Relaxed structures: P42/mnm CoGa3(100) on F-43m InP(110)

2 cells of CoGa3(100) on 3 of InP(110), with [010] along [001]; the film is strained by −1.8% and −4.5% in the plane and +2.6% along its normal. The learned potential PET-MAD placed the film on the substrate, for up to three pairs of terminations. DFT then relaxed up to 6 Å on each side of the interface, with the rest of the substrate held and the rest of the film rigid, and the same atoms of each slab alone.

The interface (16 Co, 48 Ga, 33 In and 33 P atoms), relaxed in r2SCAN+rVV10:
130
Lattice="0 5.886 0 -12.4861 0 0 0 0 50.4" pbc="T T F"
P -10.407 4.235 7.658
P -6.245 4.235 7.658
P -2.083 4.235 7.658
In -8.327 5.468 8.319
In -4.165 5.468 8.319
In -0.003 5.468 8.319
In -10.403 2.93 9.878
In -6.24 2.93 9.878
In -2.079 2.93 9.878
P -12.484 1.466 9.978
P -8.322 1.466 9.978
P -4.16 1.466 9.978
P -10.404 4.383 12.012
P -6.242 4.383 12.012
P -2.08 4.383 12.012
In -12.484 5.865 12.072
In -8.322 5.865 12.072
In -4.16 5.865 12.072
P -8.324 1.472 14.118
P -4.162 1.472 14.118
P 0 1.472 14.118
In -10.405 2.943 14.118
In -6.243 2.943 14.118
In -2.081 2.943 14.118
In -8.324 0 16.199
In -4.162 0 16.199
In 0 0 16.199
P -10.405 4.415 16.199
P -6.243 4.415 16.199
P -2.081 4.415 16.199
P -8.324 1.472 18.28
P -4.162 1.472 18.28
P 0 1.472 18.28
In -10.405 2.943 18.28
In -6.243 2.943 18.28
In -2.081 2.943 18.28
In -8.324 0 20.361
In -4.162 0 20.361
In 0 0 20.361
P -10.405 4.415 20.361
P -6.243 4.415 20.361
P -2.081 4.415 20.361
P -8.324 1.472 22.442
P -4.162 1.472 22.442
P 0 1.472 22.442
In -10.405 2.943 22.442
In -6.243 2.943 22.442
In -2.081 2.943 22.442
In -0.001 0.021 24.533
P -6.244 4.438 24.457
In -8.383 5.847 24.49
In -4.105 5.847 24.49
P -10.429 4.378 24.586
P -2.059 4.378 24.586
In -6.245 2.758 26.341
P -0.002 1.641 26.511
P -8.379 1.373 26.602
P -4.112 1.373 26.602
In -10.33 3.035 26.801
In -2.161 3.035 26.801
P -6.247 4.159 28.413
In -0.003 0.216 28.574
In -8.094 5.883 28.737
In -4.398 5.881 28.737
P -10.604 4.352 29.094
P -1.888 4.353 29.093
Ga -6.247 2.272 29.756
Ga -0.003 2.979 29.901
Co -9.479 5.337 30.88
Co -3.012 5.336 30.879
Ga -10.964 1.161 31.033
Ga -1.53 1.161 31.04
Ga -8.053 1.262 31.162
Ga -4.436 1.265 31.159
Ga -7.773 3.999 31.782
Ga -4.716 3.997 31.782
Ga -10.939 4.04 32.118
Ga -1.547 4.045 32.119
Co -6.246 2.292 32.264
Co -0.002 2.335 32.315
Ga -6.244 0.144 33.017
Ga -9.322 0.025 33.201
Ga -3.188 0.017 33.203
Ga -12.485 0.226 33.202
Ga -10.938 2.306 34.145
Ga -7.803 2.33 34.085
Ga -4.684 2.329 34.084
Ga -1.552 2.305 34.143
Co -6.241 4.067 34.146
Co -12.485 4.094 34.222
Co -9.35 1.135 35.317
Co -3.14 1.135 35.318
Ga -7.809 5.241 35.346
Ga -10.888 5.243 35.379
Ga -1.616 5.231 35.36
Ga -4.695 5.254 35.366
Ga -9.363 3.188 36.324
Ga -6.245 3.192 36.332
Ga -3.12 3.188 36.324
Ga -0.002 3.192 36.332
Ga -7.835 1.142 37.278
Ga -1.592 1.142 37.278
Ga -10.868 1.162 37.305
Ga -4.625 1.162 37.305
Co -9.364 5.232 37.292
Co -3.121 5.232 37.292
Co -6.245 2.308 38.482
Co -0.002 2.308 38.482
Ga -10.927 4.055 38.542
Ga -7.8 4.058 38.54
Ga -4.684 4.055 38.542
Ga -1.556 4.058 38.54
Ga -9.357 0.322 39.43
Ga -3.114 0.322 39.43
Ga -12.483 0.292 39.489
Ga -6.24 0.292 39.489
Co -12.484 4.119 40.383
Co -6.241 4.119 40.383
Ga -11.063 2.33 40.744
Ga -7.663 2.32 40.718
Ga -4.82 2.33 40.744
Ga -1.42 2.32 40.718
Co -9.363 1.02 41.578
Co -3.12 1.02 41.578
Ga -10.895 5.18 41.715
Ga -7.836 5.177 41.722
Ga -4.651 5.18 41.715
Ga -1.593 5.177 41.722
Ga -9.333 2.994 42.767
Ga -3.09 2.994 42.767

The strained slab of P42/mnm CoGa3(100) alone (16 Co and 48 Ga atoms), relaxed in r2SCAN+rVV10:
64
Lattice="0 5.886 0 -12.4861 0 0 0 0 26.88" pbc="T T F"
Ga -9.589 4.177 6.596
Ga -3.346 4.181 6.593
Ga -7.819 1.03 8.474
Ga -1.576 1.03 8.474
Ga -10.932 1.071 8.486
Ga -4.689 1.071 8.486
Co -9.393 5.315 8.536
Co -3.15 5.315 8.536
Ga -7.741 3.876 9.166
Ga -1.498 3.875 9.165
Ga -11.05 3.925 9.3
Ga -4.806 3.924 9.299
Co -6.272 2.184 9.716
Co -0.029 2.184 9.716
Ga -6.281 0.102 10.641
Ga -0.038 0.102 10.641
Ga -9.367 0.039 10.733
Ga -3.124 0.039 10.733
Ga -10.962 2.24 11.594
Ga -4.719 2.24 11.594
Ga -7.809 2.281 11.584
Ga -1.566 2.281 11.584
Co -12.48 3.992 11.645
Co -6.237 3.992 11.645
Co -9.369 1.106 12.837
Co -3.126 1.106 12.837
Ga -7.831 5.183 12.848
Ga -1.588 5.183 12.848
Ga -10.914 5.196 12.86
Ga -4.67 5.196 12.86
Ga -9.366 3.15 13.82
Ga -6.248 3.154 13.827
Ga -3.123 3.15 13.82
Ga -0.004 3.154 13.827
Ga -10.87 1.125 14.801
Ga -7.838 1.105 14.774
Ga -4.628 1.125 14.801
Ga -1.595 1.105 14.774
Co -9.367 5.195 14.787
Co -3.124 5.195 14.787
Co -6.247 2.27 15.978
Co -0.004 2.27 15.978
Ga -10.929 4.017 16.038
Ga -7.802 4.021 16.036
Ga -4.686 4.017 16.038
Ga -1.559 4.021 16.036
Ga -9.36 0.284 16.926
Ga -3.117 0.284 16.926
Ga -6.242 0.255 16.985
Ga 0.001 0.255 16.985
Co -6.244 4.081 17.879
Co 0 4.081 17.879
Ga -11.065 2.292 18.24
Ga -7.666 2.283 18.214
Ga -4.822 2.292 18.24
Ga -1.423 2.283 18.214
Co -9.366 0.983 19.074
Co -3.122 0.983 19.074
Ga -10.897 5.143 19.211
Ga -7.839 5.139 19.218
Ga -4.654 5.143 19.211
Ga -1.595 5.139 19.218
Ga -9.335 2.957 20.263
Ga -3.092 2.957 20.263

The interface (16 Co, 48 Ga, 33 In and 33 P atoms), relaxed in r2SCAN+rVV10:
130
Lattice="0 5.886 0 -12.4861 0 0 0 0 48" pbc="T T F"
P -10.407 4.235 6.713
P -6.245 4.235 6.713
P -2.083 4.235 6.713
In -8.327 5.468 7.374
In -4.165 5.468 7.374
In -0.003 5.468 7.374
In -10.403 2.93 8.934
In -6.24 2.93 8.934
In -2.079 2.93 8.934
P -12.484 1.466 9.034
P -8.322 1.466 9.034
P -4.16 1.466 9.034
P -10.404 4.383 11.068
P -6.242 4.383 11.068
P -2.08 4.383 11.068
In -12.484 5.865 11.127
In -8.322 5.865 11.127
In -4.16 5.865 11.127
P -8.324 1.472 13.174
P -4.162 1.472 13.174
P 0 1.472 13.174
In -10.405 2.943 13.174
In -6.243 2.943 13.174
In -2.081 2.943 13.174
In -8.324 0 15.255
In -4.162 0 15.255
In 0 0 15.255
P -10.405 4.415 15.255
P -6.243 4.415 15.255
P -2.081 4.415 15.255
P -8.324 1.472 17.336
P -4.162 1.472 17.336
P 0 1.472 17.336
In -10.405 2.943 17.336
In -6.243 2.943 17.336
In -2.081 2.943 17.336
In -8.324 0 19.417
In -4.162 0 19.417
In 0 0 19.417
P -10.405 4.415 19.417
P -6.243 4.415 19.417
P -2.081 4.415 19.417
P -8.324 1.472 21.498
P -4.162 1.472 21.498
P 0 1.472 21.498
In -10.405 2.943 21.498
In -6.243 2.943 21.498
In -2.081 2.943 21.498
P -10.388 4.469 23.503
In -0.03 5.82 23.506
In -8.297 0.011 23.598
P -6.207 4.415 23.585
P -2.129 4.402 23.606
In -4.157 0.066 23.665
P -12.433 1.534 25.447
P -8.382 1.513 25.645
In -6.232 2.889 25.642
In -10.402 3.059 25.58
In -2.011 2.966 25.72
P -4.103 1.418 25.915
P -6.71 4.429 27.593
In -12.28 0.505 27.707
P -10.462 4.413 27.761
P -1.599 4.396 27.839
In -8.575 0.325 27.932
In -3.875 5.725 28.047
Ga -10.674 2.483 29.229
Ga -7.36 2.817 29.208
Ga -1.069 2.482 29.283
Ga -4.07 2.679 29.341
Co -12.139 4.416 29.334
Co -5.574 4.359 29.446
Co -8.869 1.514 30.392
Ga -10.534 5.691 30.518
Ga -1.112 5.702 30.555
Ga -7.133 5.753 30.555
Co -2.637 1.534 30.686
Ga -4.319 5.747 30.769
Ga -8.827 3.631 31.353
Ga -12.054 3.529 31.466
Ga -5.797 3.451 31.516
Ga -2.644 3.613 31.566
Co -8.9 5.636 32.449
Ga -7.399 1.532 32.502
Ga -10.313 1.612 32.471
Ga -1.123 1.548 32.564
Ga -4.113 1.598 32.614
Co -2.628 5.632 32.558
Co -11.969 2.684 33.679
Co -5.805 2.696 33.727
Ga -10.485 4.484 33.661
Ga -7.333 4.465 33.703
Ga -4.287 4.49 33.695
Ga -1.024 4.466 33.735
Ga -11.998 0.627 34.685
Ga -8.879 0.623 34.693
Ga -5.754 0.627 34.685
Ga -2.636 0.623 34.693
Ga -10.462 2.708 35.644
Ga -4.219 2.708 35.644
Ga -7.255 2.643 35.665
Ga -1.012 2.643 35.665
Co -12.015 4.467 35.681
Co -5.772 4.467 35.681
Co -8.891 1.512 36.845
Co -2.648 1.512 36.845
Ga -10.402 5.604 36.9
Ga -4.159 5.604 36.9
Ga -7.324 5.66 36.93
Ga -1.081 5.66 36.93
Ga -12.018 3.547 37.819
Ga -5.775 3.547 37.819
Ga -8.844 3.534 37.87
Ga -2.601 3.534 37.87
Co -8.882 5.587 38.794
Co -2.639 5.587 38.794
Ga -10.369 1.519 38.897
Ga -4.126 1.519 38.897
Ga -7.424 1.483 39.084
Ga -1.181 1.483 39.084
Co -11.998 2.771 39.933
Co -5.755 2.771 39.933
Ga -10.477 4.464 40.142
Ga -7.274 4.488 40.136
Ga -4.234 4.464 40.142
Ga -1.031 4.488 40.136
Ga -11.719 0.887 41.243
Ga -5.476 0.887 41.243
Ga -8.978 0.711 41.293
Ga -2.735 0.711 41.293

The strained slab of P42/mnm CoGa3(100) alone (16 Co and 48 Ga atoms), relaxed in r2SCAN+rVV10:
64
Lattice="0 5.886 0 -12.4861 0 0 0 0 25.6" pbc="T T F"
Ga -10.439 2.716 6.834
Ga -7.315 2.713 6.824
Ga -4.196 2.716 6.834
Ga -1.072 2.713 6.824
Co -11.999 4.333 6.936
Co -5.755 4.333 6.936
Ga -10.357 5.778 7.59
Ga -7.393 5.779 7.596
Ga -4.114 5.778 7.59
Ga -1.15 5.779 7.596
Co -8.876 1.599 8.083
Co -2.633 1.599 8.083
Ga -8.869 3.699 8.975
Ga -2.626 3.699 8.975
Ga -12.018 3.807 9.11
Ga -5.775 3.807 9.11
Ga -10.413 1.543 9.948
Ga -7.329 1.544 9.946
Ga -4.17 1.543 9.948
Ga -1.086 1.544 9.946
Co -8.865 5.69 9.997
Co -2.622 5.69 9.997
Co -11.993 2.701 11.187
Co -5.75 2.701 11.187
Ga -10.462 4.512 11.199
Ga -7.311 4.491 11.239
Ga -4.219 4.512 11.199
Ga -1.068 4.491 11.239
Ga -11.984 0.647 12.17
Ga -8.866 0.643 12.177
Ga -5.741 0.647 12.17
Ga -2.623 0.643 12.177
Ga -10.449 2.728 13.128
Ga -4.206 2.728 13.128
Ga -7.242 2.662 13.15
Ga -0.999 2.662 13.15
Co -12.002 4.487 13.166
Co -5.759 4.487 13.166
Co -8.878 1.532 14.33
Co -2.635 1.532 14.33
Ga -10.389 5.624 14.385
Ga -4.146 5.624 14.385
Ga -7.31 5.68 14.415
Ga -1.067 5.68 14.415
Ga -12.005 3.567 15.303
Ga -5.761 3.567 15.303
Ga -8.831 3.554 15.355
Ga -2.587 3.554 15.355
Co -8.868 5.606 16.279
Co -2.625 5.606 16.279
Ga -10.355 1.539 16.381
Ga -4.112 1.539 16.381
Ga -7.411 1.503 16.569
Ga -1.168 1.503 16.569
Co -11.984 2.791 17.418
Co -5.741 2.791 17.418
Ga -10.463 4.484 17.627
Ga -7.261 4.507 17.621
Ga -4.22 4.484 17.627
Ga -1.018 4.507 17.621
Ga -11.706 0.907 18.728
Ga -5.463 0.907 18.728
Ga -8.964 0.731 18.778
Ga -2.721 0.731 18.778

The interface (16 Co, 48 Ga, 33 In and 33 P atoms), relaxed in r2SCAN+rVV10:
130
Lattice="0 5.886 0 -12.4861 0 0 0 0 48" pbc="T T F"
P -10.407 4.235 6.841
P -6.245 4.235 6.841
P -2.083 4.235 6.841
In -8.327 5.468 7.502
In -4.165 5.468 7.502
In -0.003 5.468 7.502
In -10.403 2.93 9.061
In -6.24 2.93 9.061
In -2.079 2.93 9.061
P -12.484 1.466 9.161
P -8.322 1.466 9.161
P -4.16 1.466 9.161
P -10.404 4.383 11.195
P -6.242 4.383 11.195
P -2.08 4.383 11.195
In -12.484 5.865 11.255
In -8.322 5.865 11.255
In -4.16 5.865 11.255
P -8.324 1.472 13.301
P -4.162 1.472 13.301
P 0 1.472 13.301
In -10.405 2.943 13.301
In -6.243 2.943 13.301
In -2.081 2.943 13.301
In -8.324 0 15.382
In -4.162 0 15.382
In 0 0 15.382
P -10.405 4.415 15.382
P -6.243 4.415 15.382
P -2.081 4.415 15.382
P -8.324 1.472 17.463
P -4.162 1.472 17.463
P 0 1.472 17.463
In -10.405 2.943 17.463
In -6.243 2.943 17.463
In -2.081 2.943 17.463
In -8.324 0 19.544
In -4.162 0 19.544
In 0 0 19.544
P -10.405 4.415 19.544
P -6.243 4.415 19.544
P -2.081 4.415 19.544
P -8.324 1.472 21.625
P -4.162 1.472 21.625
P 0 1.472 21.625
In -10.405 2.943 21.625
In -6.243 2.943 21.625
In -2.081 2.943 21.625
P -10.424 4.445 23.666
P -6.26 4.402 23.701
P -2.072 4.418 23.704
In -8.308 5.885 23.701
In -4.194 5.851 23.675
In -0.01 0.025 23.754
P -8.313 1.523 25.727
P -4.244 1.484 25.689
In -2.125 2.833 25.689
In -10.428 2.901 25.665
In -6.276 3.05 25.86
P -0.012 1.378 25.956
P -10.193 4.327 27.728
P -2.417 4.123 27.843
P -6.218 4.812 27.847
In -8.424 0.274 27.95
In -3.998 0.292 27.933
In -12.199 0.05 28.211
Ga -9.837 2.659 29.28
Ga -3.608 2.758 29.31
Ga -6.386 3.21 29.541
Ga -0.724 3.466 29.483
Ga -1.93 1.208 30.443
Ga -8.02 1.351 30.467
Ga -11.578 1.465 30.538
Co -6.617 5.361 30.524
Ga -5.092 1.183 30.586
Co -0.378 5.452 30.66
Ga -8.335 4.179 31.392
Ga -11.191 4.24 31.557
Ga -4.897 4.278 31.572
Ga -2.057 4.286 31.656
Co -9.761 2.444 31.756
Co -3.488 2.464 31.789
Ga -9.741 0.381 32.622
Ga -6.718 0.201 32.732
Ga -0.359 0.348 32.773
Ga -3.452 0.436 32.753
Ga -8.213 2.485 33.616
Ga -5.029 2.471 33.635
Ga -11.237 2.478 33.666
Ga -1.958 2.494 33.663
Co -9.715 4.259 33.669
Co -3.506 4.268 33.694
Co -6.632 1.337 34.82
Co -0.361 1.342 34.866
Ga -11.301 5.433 34.898
Ga -8.192 5.448 34.938
Ga -5.1 5.432 34.89
Ga -1.911 5.434 34.925
Ga -6.61 3.393 35.85
Ga -0.367 3.393 35.85
Ga -9.735 3.397 35.858
Ga -3.492 3.397 35.858
Ga -11.32 1.341 36.806
Ga -5.077 1.341 36.806
Ga -8.122 1.361 36.833
Ga -1.879 1.361 36.833
Co -6.611 5.432 36.829
Co -0.368 5.432 36.829
Co -9.737 2.52 37.986
Co -3.494 2.52 37.986
Ga -11.301 4.242 38.09
Ga -8.16 4.237 38.088
Ga -5.058 4.242 38.09
Ga -1.917 4.237 38.088
Ga -6.603 0.594 38.944
Ga -0.36 0.594 38.944
Ga -9.726 0.543 39.057
Ga -3.483 0.543 39.057
Co -9.724 4.306 39.915
Co -3.481 4.306 39.915
Ga -11.211 2.607 40.46
Ga -8.237 2.615 40.475
Ga -4.968 2.607 40.46
Ga -1.994 2.615 40.475
Co -6.603 1.135 41.096
Co -0.36 1.135 41.096
Ga -11.29 5.399 41.2
Ga -8.161 5.399 41.198
Ga -5.047 5.399 41.2
Ga -1.918 5.399 41.198

The strained slab of P42/mnm CoGa3(100) alone (16 Co and 48 Ga atoms), relaxed in r2SCAN+rVV10:
64
Lattice="0 5.886 0 -12.4861 0 0 0 0 25.6" pbc="T T F"
Ga -11.521 4.422 6.758
Ga -6.831 3.558 6.855
Ga -4.461 4.444 6.889
Ga -9.306 3.294 7.061
Ga -5.103 1.373 8.074
Ga -8.109 1.183 8.187
Ga -1.937 1.198 8.17
Co -0.334 5.498 8.23
Ga -11.4 1.341 8.262
Co -6.543 5.436 8.316
Ga -2.134 4.056 8.38
Co -9.731 2.41 9.392
Co -3.453 2.399 9.404
Ga -11.312 4.187 9.439
Ga -8.214 4.243 9.395
Ga -5.017 4.159 9.483
Ga -3.414 0.307 10.341
Ga -9.747 0.369 10.412
Ga -6.563 0.4 10.428
Ga -0.559 0.133 10.467
Ga -1.849 2.59 11.196
Ga -4.919 2.336 11.413
Ga -11.262 2.387 11.355
Ga -8.221 2.438 11.355
Co -9.749 4.209 11.389
Co -3.54 4.196 11.413
Co -0.417 1.296 12.548
Co -6.634 1.289 12.58
Ga -11.361 5.389 12.578
Ga -8.168 5.395 12.601
Ga -5.114 5.376 12.596
Ga -1.963 5.388 12.636
Ga -9.758 3.346 13.567
Ga -6.633 3.342 13.559
Ga -3.515 3.346 13.567
Ga -0.39 3.342 13.559
Ga -11.343 1.29 14.515
Ga -8.144 1.31 14.542
Ga -5.1 1.29 14.515
Ga -1.901 1.31 14.542
Co -6.633 5.381 14.538
Co -0.39 5.381 14.538
Co -9.76 2.469 15.695
Co -3.517 2.469 15.695
Ga -11.324 4.191 15.8
Ga -8.183 4.186 15.797
Ga -5.081 4.191 15.8
Ga -1.94 4.186 15.797
Ga -6.626 0.543 16.653
Ga -0.383 0.543 16.653
Ga -9.748 0.492 16.766
Ga -3.505 0.492 16.766
Co -9.747 4.255 17.624
Co -3.504 4.255 17.624
Ga -11.234 2.556 18.169
Ga -8.26 2.563 18.184
Ga -4.991 2.556 18.169
Ga -2.017 2.563 18.184
Co -6.626 1.084 18.805
Co -0.383 1.084 18.805
Ga -11.313 5.348 18.909
Ga -8.184 5.348 18.907
Ga -5.069 5.348 18.909
Ga -1.941 5.348 18.907
